Relaxed structures from a DFT study of an adatom of Ni on free-standing monolayer 2H-MoSe2

They can include metastable forms and reference structures, such as a clean host or a free molecule. Learned potentials proposed many of the starting structures, and made any amorphous part.

A slab (Mo36NiSe72, charge +1, net moment 1 μB), relaxed in HSE06:
109
Lattice="19.6876 0 0 -9.8438 17.05 0 0 0 19" pbc="T T F"
Se 0.01 1.9 7.108
Se 3.28 1.904 7.095
Se 6.562 1.897 7.081
Se 9.842 1.897 7.08
Se 13.123 1.901 7.09
Se 16.395 1.9 7.104
Se -1.64 4.738 7.086
Se 1.648 4.73 7.095
Se 4.923 4.737 7.085
Se 8.202 4.737 7.079
Se 11.482 4.737 7.081
Se 14.759 4.735 7.088
Se -3.282 7.576 7.079
Se 0.004 7.574 7.082
Se 3.284 7.576 7.081
Se 6.563 7.576 7.079
Se 9.842 7.577 7.077
Se 13.123 7.578 7.077
Se -4.922 10.419 7.075
Se -1.639 10.418 7.075
Se 1.644 10.419 7.078
Se 4.923 10.417 7.08
Se 8.203 10.416 7.081
Se 11.484 10.417 7.077
Se -6.565 13.261 7.079
Se -3.281 13.263 7.075
Se 0.003 13.263 7.077
Se 3.287 13.262 7.083
Se 6.567 13.255 7.09
Se 9.84 13.255 7.088
Se -8.201 16.102 7.086
Se -4.923 16.107 7.082
Se -1.64 16.106 7.078
Se 1.644 16.107 7.083
Se 4.924 16.104 7.091
Se 8.203 16.09 7.104
Mo 3.282 0.002 8.739
Mo 6.564 0.002 8.731
Mo 9.844 0.002 8.731
Mo 13.126 0.004 8.74
Mo 4.928 2.844 8.74
Mo 8.203 2.844 8.731
Mo 11.478 2.844 8.736
Mo -1.645 2.854 8.741
Mo -3.283 5.684 8.736
Mo 0.002 5.682 8.739
Mo 3.286 5.687 8.74
Mo 6.564 5.684 8.732
Mo 9.842 5.684 8.73
Mo 13.12 5.689 8.734
Mo -4.924 8.525 8.728
Mo -1.64 8.524 8.728
Mo 1.643 8.525 8.731
Mo 4.924 8.524 8.731
Mo 8.203 8.523 8.73
Mo 11.483 8.524 8.728
Mo -6.563 11.365 8.728
Mo -3.281 11.367 8.725
Mo 0.002 11.367 8.727
Mo 3.283 11.365 8.731
Mo 6.562 11.359 8.736
Mo 9.846 11.359 8.734
Mo -8.203 14.206 8.736
Mo -4.922 14.209 8.728
Mo -1.64 14.209 8.727
Mo 1.643 14.21 8.731
Mo 4.926 14.207 8.74
Mo -9.835 17.04 8.741
Mo 6.557 17.047 8.745
Mo 1.657 2.851 8.762
Mo 14.747 2.854 8.751
Mo 8.204 14.185 8.751
Se -0.007 1.89 10.391
Se 3.305 1.893 10.396
Se 6.571 1.894 10.385
Se 9.838 1.895 10.384
Se 13.104 1.897 10.392
Se 16.398 1.904 10.397
Se 4.93 4.741 10.389
Se 8.204 4.738 10.382
Se 11.478 4.742 10.384
Se -1.642 4.751 10.39
Se 1.651 4.757 10.396
Se 14.754 4.757 10.39
Se -3.283 7.585 10.381
Se 0.001 7.585 10.383
Se 3.285 7.585 10.385
Se 6.565 7.578 10.382
Se 9.844 7.578 10.38
Se 13.122 7.585 10.381
Se -4.92 10.42 10.377
Se -1.64 10.421 10.377
Se 1.64 10.421 10.38
Se 4.919 10.414 10.384
Se 8.205 10.411 10.384
Se 11.489 10.413 10.381
Se 6.554 13.241 10.392
Se 9.856 13.24 10.39
Se -6.557 13.256 10.381
Se -3.28 13.26 10.377
Se 0 13.261 10.378
Se 3.278 13.257 10.384
Se -8.191 16.094 10.39
Se -4.915 16.1 10.383
Se -1.64 16.101 10.38
Se 1.636 16.102 10.384
Se 4.914 16.098 10.393
Se 8.208 16.091 10.397
Ni 18.035 0.94 11.925

A slab (Mo36NiSe72), relaxed in HSE06:
109
Lattice="19.6876 0 0 -9.8438 17.05 0 0 0 19" pbc="T T F"
Se 6.556 1.895 7.34
Se 9.844 1.895 7.33
Se 13.131 1.895 7.341
Se 4.92 4.73 7.34
Se 8.202 4.735 7.33
Se 11.485 4.735 7.33
Se 14.768 4.73 7.341
Se -3.281 7.575 7.329
Se 0 7.57 7.334
Se 3.281 7.575 7.329
Se 6.564 7.577 7.33
Se 9.844 7.578 7.33
Se 13.124 7.577 7.329
Se -4.924 10.42 7.329
Se -1.641 10.419 7.325
Se 1.642 10.419 7.325
Se 4.924 10.421 7.33
Se 8.207 10.424 7.34
Se 11.481 10.424 7.34
Se -3.288 13.265 7.333
Se 0 13.262 7.326
Se 3.288 13.265 7.335
Se -1.643 16.104 7.33
Se 1.643 16.104 7.33
Se 0 1.868 7.415
Se 3.276 1.891 7.366
Se 16.412 1.891 7.367
Se -1.639 4.725 7.352
Se 1.64 4.725 7.351
Se -6.571 13.268 7.351
Se 6.571 13.268 7.352
Se 9.843 13.267 7.366
Se -8.226 16.116 7.414
Se -4.932 16.107 7.352
Se 4.932 16.107 7.354
Se 8.226 16.116 7.416
Mo 3.297 0.011 9.025
Mo 6.569 -0.001 8.989
Mo 9.844 -0.001 8.979
Mo 13.118 -0.001 8.99
Mo 16.39 0.011 9.026
Mo 4.925 2.843 9.002
Mo 8.205 2.842 8.983
Mo 11.483 2.842 8.983
Mo 14.763 2.843 9.003
Mo 1.659 2.851 9.025
Mo 18.029 2.851 9.026
Mo -3.284 5.69 8.989
Mo 0 5.685 8.997
Mo 3.284 5.69 8.989
Mo 6.564 5.684 8.982
Mo 9.844 5.683 8.979
Mo 13.123 5.684 8.982
Mo -4.921 8.525 8.978
Mo -1.641 8.526 8.978
Mo 1.641 8.526 8.978
Mo 4.922 8.525 8.978
Mo 8.203 8.523 8.982
Mo 11.484 8.523 8.982
Mo -6.558 11.361 8.988
Mo -3.28 11.366 8.978
Mo 0 11.366 8.974
Mo 3.28 11.366 8.979
Mo 6.559 11.361 8.989
Mo 9.844 11.363 9.002
Mo -4.92 14.207 8.997
Mo -1.64 14.208 8.978
Mo 1.639 14.208 8.979
Mo 4.92 14.207 8.998
Mo 8.204 14.188 9.025
Mo 11.483 14.188 9.024
Mo 0 0 9.083
Se 6.575 1.895 10.641
Se 9.844 1.893 10.631
Se 13.113 1.895 10.641
Se 4.929 4.746 10.64
Se 8.206 4.737 10.631
Se 11.482 4.738 10.631
Se 14.759 4.747 10.64
Se -3.283 7.587 10.632
Se 0 7.588 10.633
Se 3.283 7.587 10.632
Se 6.562 7.578 10.63
Se 9.844 7.575 10.631
Se 13.126 7.578 10.63
Se -4.914 10.413 10.631
Se -1.638 10.42 10.626
Se 1.638 10.42 10.627
Se 4.915 10.413 10.632
Se 8.198 10.408 10.64
Se 11.491 10.408 10.64
Se -3.272 13.255 10.634
Se 0 13.258 10.627
Se 3.272 13.255 10.635
Se -1.632 16.099 10.632
Se 1.632 16.099 10.633
Se 3.299 1.904 10.672
Se 16.389 1.905 10.673
Se 0 2.009 10.735
Se -1.653 4.764 10.653
Se 1.653 4.764 10.652
Se -6.544 13.237 10.652
Se 6.545 13.236 10.653
Se 9.844 13.24 10.672
Se -8.106 16.045 10.735
Se 8.106 16.045 10.736
Se -4.892 16.099 10.652
Se 4.892 16.099 10.654
Ni 0 0.002 11.675

A slab (Mo36NiSe72, charge +2), relaxed in HSE06:
109
Lattice="19.6876 0 0 -9.8438 17.05 0 0 0 19" pbc="T T F"
Se 0 1.885 7.306
Se 3.282 1.892 7.289
Se 6.566 1.895 7.276
Se 9.849 1.89 7.28
Se 13.126 1.888 7.293
Se 16.404 1.888 7.304
Se -1.645 4.73 7.287
Se 1.637 4.739 7.276
Se 4.923 4.734 7.278
Se 8.203 4.728 7.275
Se 11.485 4.734 7.282
Se 14.766 4.734 7.284
Se -3.287 7.584 7.286
Se 0 7.581 7.283
Se 3.278 7.58 7.277
Se 6.563 7.575 7.287
Se 9.843 7.571 7.289
Se 13.121 7.579 7.286
Se -4.93 10.426 7.293
Se -1.646 10.424 7.288
Se 1.645 10.429 7.289
Se 4.934 10.428 7.311
Se 8.204 10.409 7.297
Se 11.465 10.431 7.323
Se -6.582 13.273 7.324
Se -3.285 13.266 7.289
Se 0.004 13.264 7.289
Se 3.29 13.268 7.31
Se -8.197 16.105 7.304
Se -4.918 16.106 7.292
Se -1.639 16.102 7.284
Se 1.645 16.105 7.294
Se 4.925 16.1 7.323
Se 6.582 13.277 7.359
Se 9.832 13.269 7.353
Se 8.2 16.077 7.357
Mo 6.567 0.008 8.937
Mo 9.841 0.002 8.939
Mo 4.927 2.84 8.932
Mo 8.207 2.837 8.93
Mo 11.482 2.842 8.937
Mo 14.76 2.847 8.946
Mo 1.649 2.857 8.94
Mo -3.284 5.687 8.937
Mo -0.002 5.683 8.934
Mo 3.279 5.684 8.929
Mo 6.567 5.677 8.931
Mo 9.838 5.674 8.934
Mo 13.126 5.681 8.935
Mo -1.641 8.526 8.936
Mo 1.643 8.53 8.935
Mo 4.915 8.509 8.941
Mo 11.481 8.512 8.947
Mo 14.758 8.528 8.941
Mo -3.287 11.373 8.943
Mo -0.003 11.369 8.94
Mo -1.639 14.208 8.939
Mo 3.289 0 8.953
Mo 13.121 0.001 8.959
Mo 16.392 0.012 8.981
Mo -1.642 2.843 8.951
Mo 8.206 8.518 8.95
Mo 6.592 11.348 8.976
Mo 9.793 11.35 8.985
Mo -6.559 11.364 8.962
Mo 3.279 11.367 8.955
Mo -4.915 14.218 8.951
Mo 1.636 14.214 8.95
Mo 4.912 14.217 8.987
Mo 8.228 14.191 9.008
Mo -8.215 14.253 8.99
Mo -9.818 17.045 8.975
Se 0.018 1.922 10.601
Se 3.291 1.91 10.592
Se 6.567 1.901 10.588
Se 9.843 1.896 10.589
Se 13.115 1.905 10.599
Se 16.394 1.926 10.611
Se -1.642 4.747 10.592
Se 1.643 4.749 10.589
Se 4.923 4.736 10.58
Se 8.201 4.726 10.586
Se 11.483 4.735 10.587
Se 14.764 4.745 10.593
Se -3.283 7.581 10.589
Se 0.001 7.578 10.585
Se 3.273 7.568 10.59
Se 6.555 7.558 10.591
Se 9.846 7.553 10.596
Se 13.126 7.568 10.595
Se -4.914 10.415 10.605
Se -1.643 10.419 10.591
Se 1.632 10.416 10.596
Se 4.913 10.39 10.6
Se 8.194 10.373 10.639
Se 11.486 10.393 10.603
Se -6.539 13.269 10.607
Se -3.273 13.265 10.598
Se -0.007 13.261 10.597
Se 3.25 13.258 10.615
Se -8.174 16.135 10.637
Se -4.902 16.114 10.6
Se -1.641 16.105 10.59
Se 1.626 16.109 10.602
Se 4.901 16.12 10.63
Se 6.482 13.192 10.671
Se 9.933 13.2 10.704
Se 8.215 16.207 10.657
Ni 8.222 14.194 11.725

A slab (Mo36NiSe72, charge -1, net moment 1 μB), relaxed in r2SCAN+rVV10:
109
Lattice="19.822 0 0 -9.911 17.1663 0 0 0 19" pbc="T T F"
Se 9.911 1.907 7.347
Se 8.259 4.768 7.348
Se 11.563 4.768 7.348
Se -3.304 7.627 7.347
Se 3.304 7.627 7.347
Se 6.608 7.629 7.347
Se 9.911 7.629 7.348
Se 13.214 7.629 7.347
Se -4.957 10.49 7.347
Se -1.652 10.49 7.345
Se 1.652 10.49 7.345
Se 4.957 10.49 7.347
Se 0 13.351 7.345
Se -1.653 16.213 7.348
Se 1.653 16.213 7.347
Se 0 1.888 7.423
Se 3.301 1.905 7.378
Se 6.602 1.908 7.357
Se 13.221 1.908 7.357
Se 16.521 1.905 7.378
Se -1.65 4.76 7.367
Se 1.65 4.759 7.367
Se 4.954 4.762 7.357
Se 14.868 4.762 7.357
Se 0 7.622 7.351
Se 8.264 10.494 7.357
Se 11.558 10.494 7.357
Se -6.613 13.356 7.367
Se -3.31 13.354 7.351
Se 3.31 13.354 7.351
Se 6.614 13.356 7.367
Se 9.911 13.354 7.379
Se -8.275 16.221 7.423
Se -4.963 16.215 7.367
Se 4.964 16.215 7.367
Se 8.276 16.221 7.423
Mo 3.322 0.014 9.043
Mo 6.614 0 9.01
Mo 9.911 0 9.001
Mo 13.208 -0.001 9.01
Mo 16.5 0.014 9.043
Mo 1.674 2.869 9.042
Mo 4.958 2.862 9.023
Mo 8.262 2.861 9.004
Mo 11.561 2.861 9.004
Mo 14.865 2.862 9.023
Mo 18.148 2.869 9.042
Mo -3.307 5.727 9.01
Mo 0 5.725 9.018
Mo 3.307 5.727 9.01
Mo 6.609 5.723 9.004
Mo 9.911 5.721 9.002
Mo 13.214 5.723 9.004
Mo -4.956 8.582 9.001
Mo -1.651 8.583 9.001
Mo 1.651 8.583 9.001
Mo 4.956 8.582 9.001
Mo 8.258 8.58 9.004
Mo 11.564 8.581 9.004
Mo -6.604 11.437 9.01
Mo -3.302 11.444 9.002
Mo 0 11.444 8.998
Mo 3.303 11.444 9.001
Mo 6.604 11.437 9.01
Mo 9.911 11.441 9.023
Mo -4.952 14.303 9.018
Mo -1.651 14.303 9.002
Mo 1.652 14.304 9.001
Mo 4.953 14.303 9.018
Mo 8.263 14.281 9.043
Mo 11.559 14.281 9.043
Mo 0 -0.001 9.08
Se 3.321 1.917 10.697
Se 6.618 1.908 10.666
Se 9.911 1.905 10.658
Se 13.204 1.908 10.666
Se 16.501 1.917 10.697
Se -1.663 4.795 10.676
Se 1.663 4.795 10.677
Se 4.962 4.777 10.666
Se 8.262 4.769 10.658
Se 11.56 4.769 10.658
Se 14.86 4.777 10.666
Se -3.305 7.638 10.659
Se 0 7.638 10.661
Se 3.306 7.638 10.659
Se 6.606 7.629 10.658
Se 9.911 7.626 10.658
Se 13.216 7.63 10.658
Se -4.949 10.484 10.659
Se -1.649 10.491 10.655
Se 1.649 10.491 10.655
Se 4.949 10.484 10.659
Se 8.255 10.48 10.666
Se 11.567 10.48 10.666
Se -6.589 13.328 10.677
Se -3.295 13.346 10.662
Se 0 13.348 10.655
Se 3.296 13.346 10.662
Se 6.59 13.327 10.677
Se 9.911 13.331 10.697
Se -4.926 16.208 10.677
Se -1.643 16.209 10.659
Se 1.643 16.209 10.659
Se 4.926 16.208 10.677
Se 0 2.019 10.761
Se -8.162 16.156 10.761
Se 8.162 16.156 10.761
Ni 0 -0.001 11.655

A slab (Mo36NiSe72, charge -1, net moment 1 μB), relaxed in r2SCAN+rVV10:
109
Lattice="19.822 0 0 -9.911 17.1663 0 0 0 19" pbc="T T F"
Se 3.291 1.902 7.736
Se 6.606 1.907 7.716
Se 9.921 1.901 7.732
Se -1.651 4.775 7.747
Se 1.647 4.766 7.73
Se 4.953 4.769 7.72
Se 8.258 4.769 7.715
Se 11.567 4.765 7.722
Se 14.868 4.77 7.747
Se -3.301 7.63 7.719
Se -0.003 7.631 7.722
Se 3.303 7.635 7.73
Se 6.605 7.643 7.736
Se 9.91 7.632 7.723
Se 13.22 7.627 7.717
Se -4.95 10.487 7.716
Se -1.651 10.488 7.72
Se 1.647 10.486 7.748
Se 11.571 10.483 7.742
Se -6.597 13.348 7.742
Se -3.299 13.347 7.717
Se -0.001 13.349 7.747
Se -4.958 16.211 7.724
Se -1.647 16.21 7.722
Se -0.021 1.898 7.787
Se 13.234 1.89 7.78
Se 16.519 1.954 7.755
Se 4.953 10.513 7.787
Se 8.256 10.511 7.784
Se 3.264 13.327 7.755
Se 9.957 13.324 7.753
Se -8.278 16.204 7.784
Se 1.676 16.204 7.78
Se 6.614 13.383 7.96
Se 5.003 16.185 7.975
Se 8.236 16.191 7.959
Mo 6.61 0 9.374
Mo -1.671 2.908 9.441
Mo 1.655 2.875 9.402
Mo 4.956 2.86 9.376
Mo 8.257 2.862 9.373
Mo 11.559 2.875 9.395
Mo 14.877 2.896 9.438
Mo -3.302 5.745 9.394
Mo 0.003 5.739 9.389
Mo 3.303 5.722 9.379
Mo 6.608 5.721 9.376
Mo 9.912 5.719 9.374
Mo 13.209 5.734 9.383
Mo -4.95 8.583 9.376
Mo -1.655 8.585 9.379
Mo 1.639 8.571 9.389
Mo 4.945 8.573 9.402
Mo 8.27 8.568 9.398
Mo 11.575 8.566 9.382
Mo -6.582 11.429 9.389
Mo -3.301 11.439 9.376
Mo -0.019 11.431 9.395
Mo 3.253 11.436 9.442
Mo 9.959 11.432 9.434
Mo -8.224 14.269 9.434
Mo -4.935 14.302 9.382
Mo -1.665 14.303 9.384
Mo 1.626 14.278 9.439
Mo -6.589 17.164 9.399
Mo -0.014 17.161 9.395
Mo 0.045 0.025 9.473
Mo 13.172 0.024 9.47
Mo 6.608 11.392 9.473
Mo 16.537 0.247 9.569
Mo 4.75 14.166 9.569
Mo 8.479 14.179 9.572
Ni 6.609 15.258 10.456
Se 3.318 1.914 11.045
Se 6.608 1.909 11.029
Se 9.897 1.915 11.04
Se 1.659 4.785 11.046
Se 4.958 4.766 11.031
Se 8.258 4.766 11.029
Se 11.555 4.784 11.041
Se -3.304 7.647 11.044
Se -0.01 7.635 11.045
Se 3.292 7.614 11.046
Se 6.608 7.614 11.045
Se 9.923 7.611 11.041
Se 13.224 7.631 11.039
Se -4.938 10.48 11.04
Se -1.668 10.482 11.044
Se -3.301 13.342 11.04
Se -4.934 16.21 11.041
Se -1.669 16.211 11.041
Se 0.022 1.961 11.088
Se 13.187 1.959 11.084
Se -1.642 4.829 11.066
Se 14.854 4.824 11.06
Se 4.92 10.443 11.088
Se 8.297 10.439 11.084
Se 11.612 10.448 11.056
Se 1.604 10.451 11.066
Se -6.546 13.329 11.057
Se -0.054 13.334 11.06
Se -8.196 16.205 11.084
Se 1.593 16.21 11.084
Se 16.517 2.089 11.198
Se 3.146 13.261 11.199
Se 10.078 13.255 11.19
Se 6.632 13.166 11.284
Se 4.794 16.307 11.28
Se 8.431 16.284 11.285

A slab (Mo36NiSe72, charge -1, net moment 1 μB), relaxed in r2SCAN+rVV10:
109
Lattice="19.822 0 0 -9.911 17.1663 0 0 0 19" pbc="T T F"
Se 6.606 1.9 7.61
Se 9.916 1.898 7.611
Se 4.95 4.764 7.607
Se 8.262 4.765 7.592
Se 11.571 4.765 7.608
Se -3.295 7.614 7.643
Se -0.007 7.614 7.642
Se 3.297 7.631 7.61
Se 6.606 7.632 7.593
Se 9.916 7.631 7.592
Se 13.226 7.631 7.611
Se -4.952 10.492 7.62
Se -1.651 10.487 7.625
Se 1.648 10.493 7.619
Se 4.951 10.497 7.61
Se 8.261 10.499 7.607
Se 11.57 10.497 7.61
Se -6.615 13.366 7.643
Se -3.306 13.354 7.626
Se 0.004 13.353 7.625
Se 3.314 13.365 7.643
Se -4.971 16.213 7.642
Se -1.651 16.208 7.62
Se 1.67 16.214 7.643
Se 3.294 1.898 7.657
Se 13.229 1.897 7.658
Se -1.651 4.734 7.711
Se 1.638 4.765 7.657
Se 14.882 4.762 7.658
Se 6.605 13.367 7.657
Se 9.914 13.366 7.658
Se -8.289 16.231 7.711
Se 4.985 16.228 7.71
Se -0.021 1.894 7.799
Se 16.547 1.892 7.808
Se 8.262 16.241 7.802
Mo 6.611 5.723 9.248
Mo 9.91 5.724 9.249
Mo 8.262 8.58 9.248
Mo 6.613 -0.001 9.277
Mo 1.695 2.886 9.335
Mo 4.974 2.865 9.275
Mo 8.261 2.862 9.255
Mo 11.549 2.865 9.276
Mo 14.823 2.887 9.337
Mo -3.305 5.733 9.329
Mo 0.001 5.734 9.327
Mo 3.316 5.734 9.275
Mo 13.204 5.734 9.276
Mo -4.954 8.588 9.278
Mo -1.651 8.589 9.291
Mo 1.655 8.588 9.277
Mo 4.958 8.583 9.255
Mo 11.563 8.582 9.256
Mo -6.603 11.442 9.277
Mo -3.302 11.444 9.278
Mo 0 11.445 9.278
Mo 3.3 11.44 9.277
Mo 6.605 11.429 9.275
Mo 9.917 11.427 9.275
Mo -8.249 14.299 9.328
Mo -4.949 14.302 9.291
Mo -1.65 14.304 9.278
Mo 1.647 14.302 9.291
Mo 4.948 14.298 9.328
Mo 8.26 14.256 9.335
Mo -6.596 17.16 9.327
Mo -0.004 17.163 9.277
Mo 3.294 17.163 9.329
Mo -1.639 2.9 9.452
Mo 6.576 17.139 9.453
Mo -9.879 17.154 9.452
Se 6.627 1.913 10.924
Se 9.895 1.911 10.924
Se 4.977 4.78 10.919
Se 8.261 4.774 10.904
Se 11.542 4.781 10.92
Se 3.319 7.642 10.923
Se 6.613 7.627 10.903
Se 9.908 7.626 10.905
Se 13.203 7.643 10.924
Se -4.954 10.491 10.933
Se -1.65 10.5 10.938
Se 1.651 10.491 10.933
Se 4.952 10.472 10.923
Se 8.261 10.466 10.919
Se 11.569 10.472 10.924
Se -3.295 13.347 10.938
Se -0.007 13.346 10.938
Se -1.651 16.211 10.933
Se 3.371 1.917 10.964
Se 13.151 1.918 10.967
Se -1.65 4.837 11.031
Se 1.694 4.822 10.965
Se 14.825 4.82 10.967
Se -3.311 7.659 10.954
Se 0.009 7.659 10.953
Se -6.584 13.33 10.953
Se 3.284 13.329 10.953
Se 6.584 13.29 10.965
Se 9.935 13.289 10.965
Se -8.201 16.18 11.029
Se -4.925 16.204 10.953
Se 1.623 16.205 10.954
Se 4.896 16.176 11.032
Se 0.199 2.021 11.157
Se 16.325 2.02 11.156
Se 8.26 15.986 11.157
Ni 18.172 0.953 11.408

A slab (Mo36NiSe72, charge -2), relaxed in r2SCAN+rVV10:
109
Lattice="19.822 0 0 -9.911 17.1663 0 0 0 19" pbc="T T F"
Se 6.605 1.899 7.624
Se 9.917 1.899 7.624
Se 4.949 4.764 7.617
Se 8.261 4.766 7.605
Se 11.572 4.764 7.618
Se 3.296 7.63 7.624
Se 6.606 7.631 7.605
Se 9.915 7.631 7.605
Se 13.226 7.63 7.624
Se -4.95 10.493 7.629
Se -1.65 10.487 7.639
Se 1.65 10.493 7.63
Se 4.952 10.499 7.624
Se 8.261 10.5 7.617
Se 11.57 10.499 7.624
Se -3.305 13.354 7.639
Se 0.005 13.354 7.639
Se -1.65 16.209 7.63
Se 3.293 1.897 7.673
Se 13.229 1.897 7.674
Se -1.65 4.737 7.72
Se 1.638 4.763 7.673
Se 14.884 4.763 7.673
Se -3.294 7.614 7.657
Se -0.006 7.614 7.657
Se -6.615 13.366 7.657
Se 3.315 13.366 7.657
Se 6.606 13.368 7.674
Se 9.915 13.368 7.673
Se -8.285 16.229 7.72
Se -4.971 16.214 7.657
Se 1.671 16.214 7.657
Se 4.985 16.229 7.72
Se -0.024 1.893 7.824
Se 16.547 1.892 7.826
Se 8.26 16.244 7.826
Mo 4.973 2.871 9.287
Mo 8.261 2.863 9.266
Mo 11.549 2.871 9.287
Mo -3.297 5.733 9.341
Mo -0.004 5.732 9.341
Mo 3.321 5.731 9.287
Mo 6.608 5.722 9.259
Mo 9.914 5.722 9.259
Mo 13.201 5.731 9.287
Mo -4.953 8.594 9.288
Mo -1.65 8.59 9.303
Mo 1.653 8.593 9.288
Mo 4.959 8.582 9.266
Mo 8.261 8.585 9.259
Mo 11.563 8.583 9.266
Mo -6.596 11.44 9.288
Mo -3.306 11.442 9.289
Mo 0.005 11.442 9.289
Mo 3.296 11.439 9.288
Mo 6.609 11.426 9.287
Mo 9.913 11.426 9.287
Mo -8.246 14.305 9.341
Mo -4.948 14.302 9.303
Mo -1.65 14.31 9.289
Mo 1.648 14.302 9.303
Mo 4.946 14.306 9.341
Mo -6.6 17.157 9.341
Mo -3.293 17.162 9.288
Mo -0.007 17.161 9.288
Mo 3.3 17.157 9.341
Mo 1.698 2.887 9.35
Mo 14.824 2.887 9.351
Mo 8.261 14.255 9.351
Mo -1.649 2.914 9.467
Mo -9.863 17.141 9.467
Mo 6.562 17.139 9.468
Se 6.627 1.912 10.932
Se 9.895 1.912 10.932
Se 4.979 4.781 10.932
Se 8.261 4.775 10.912
Se 11.543 4.781 10.931
Se 3.318 7.643 10.932
Se 6.614 7.627 10.912
Se 9.908 7.627 10.912
Se 13.204 7.643 10.931
Se -4.952 10.492 10.945
Se -1.65 10.501 10.947
Se 1.652 10.491 10.945
Se 4.952 10.473 10.932
Se 8.261 10.466 10.931
Se 11.57 10.473 10.931
Se -3.293 13.347 10.947
Se -0.007 13.347 10.947
Se -1.65 16.211 10.945
Se 3.373 1.917 10.975
Se 13.149 1.917 10.976
Se -1.65 4.842 11.048
Se 1.695 4.822 10.975
Se 14.826 4.823 10.975
Se -3.31 7.66 10.963
Se 0.01 7.66 10.962
Se -6.583 13.329 10.962
Se 3.283 13.329 10.963
Se 6.583 13.289 10.976
Se 9.939 13.289 10.975
Se -8.194 16.176 11.048
Se -4.923 16.205 10.962
Se 1.623 16.205 10.963
Se 4.892 16.176 11.05
Se 0.199 2.022 11.17
Se 16.323 2.022 11.171
Se 8.262 15.985 11.171
Ni 18.171 0.953 11.395

A slab (Mo36NiSe72, charge -2, net moment 2 μB), relaxed in r2SCAN+rVV10:
109
Lattice="19.822 0 0 -9.911 17.1663 0 0 0 19" pbc="T T F"
Se 9.911 1.908 7.343
Se 8.258 4.767 7.348
Se 11.564 4.767 7.348
Se -3.304 7.629 7.347
Se 0 7.624 7.346
Se 3.303 7.629 7.347
Se 6.608 7.629 7.343
Se 9.911 7.63 7.348
Se 13.214 7.629 7.343
Se -4.956 10.49 7.348
Se -1.653 10.489 7.345
Se 1.652 10.489 7.345
Se 4.955 10.49 7.347
Se -3.308 13.353 7.347
Se 0 13.351 7.345
Se 3.308 13.353 7.347
Se -1.652 16.211 7.348
Se 1.652 16.211 7.348
Se 0 1.892 7.413
Se 3.302 1.905 7.367
Se 6.602 1.908 7.356
Se 13.22 1.909 7.356
Se 16.52 1.905 7.367
Se -1.65 4.761 7.364
Se 1.65 4.761 7.364
Se 4.955 4.762 7.356
Se 14.867 4.762 7.356
Se 8.264 10.493 7.357
Se 11.558 10.493 7.357
Se -6.612 13.355 7.366
Se 6.612 13.355 7.364
Se 9.911 13.353 7.367
Se -8.271 16.218 7.414
Se -4.963 16.213 7.365
Se 4.962 16.214 7.364
Se 8.271 16.218 7.413
Mo 3.321 0.023 9.034
Mo 6.614 -0.001 9.006
Mo 9.911 0.005 8.999
Mo 13.207 -0.001 9.006
Mo 16.5 0.022 9.033
Mo 1.681 2.864 9.033
Mo 4.951 2.858 9.018
Mo 8.266 2.858 9.001
Mo 11.556 2.858 9.001
Mo 14.871 2.857 9.018
Mo 18.141 2.864 9.033
Mo -3.307 5.728 9.006
Mo 0 5.731 9.013
Mo 3.307 5.728 9.005
Mo 6.609 5.729 9.001
Mo 9.911 5.722 8.999
Mo 13.213 5.728 9.002
Mo -1.646 8.581 9
Mo 1.646 8.581 8.999
Mo 4.961 8.579 8.999
Mo 8.254 8.578 9.002
Mo 11.568 8.578 9.002
Mo 14.861 8.579 8.999
Mo -6.604 11.437 9.006
Mo -3.302 11.449 9
Mo 0 11.443 8.997
Mo 3.302 11.449 8.999
Mo 6.603 11.437 9.006
Mo 9.911 11.449 9.019
Mo -4.948 14.299 9.014
Mo -1.656 14.3 9
Mo 1.655 14.3 8.999
Mo 4.948 14.3 9.013
Mo 8.27 14.277 9.033
Mo 11.551 14.277 9.034
Mo 0 -0.001 9.062
Se 3.319 1.916 10.694
Se 6.617 1.907 10.659
Se 9.911 1.906 10.657
Se 13.205 1.907 10.659
Se 16.503 1.915 10.693
Se 0 2.01 10.748
Se -1.662 4.79 10.667
Se 1.662 4.79 10.667
Se 4.961 4.776 10.659
Se 8.261 4.769 10.652
Se 11.562 4.768 10.653
Se 14.861 4.775 10.659
Se -3.305 7.637 10.654
Se 0 7.638 10.661
Se 3.305 7.637 10.653
Se 6.607 7.629 10.657
Se 9.911 7.627 10.653
Se 13.216 7.629 10.658
Se -4.949 10.484 10.655
Se -1.65 10.49 10.652
Se 1.65 10.491 10.651
Se 4.949 10.484 10.654
Se 8.255 10.481 10.659
Se 11.567 10.481 10.66
Se -6.593 13.33 10.668
Se -3.296 13.346 10.661
Se 0 13.349 10.651
Se 3.296 13.346 10.66
Se 6.592 13.33 10.668
Se 9.91 13.334 10.694
Se -8.168 16.159 10.75
Se -4.931 16.209 10.668
Se -1.644 16.209 10.654
Se 1.644 16.209 10.653
Se 4.931 16.209 10.667
Se 8.168 16.159 10.748
Ni 0 -0.002 11.657
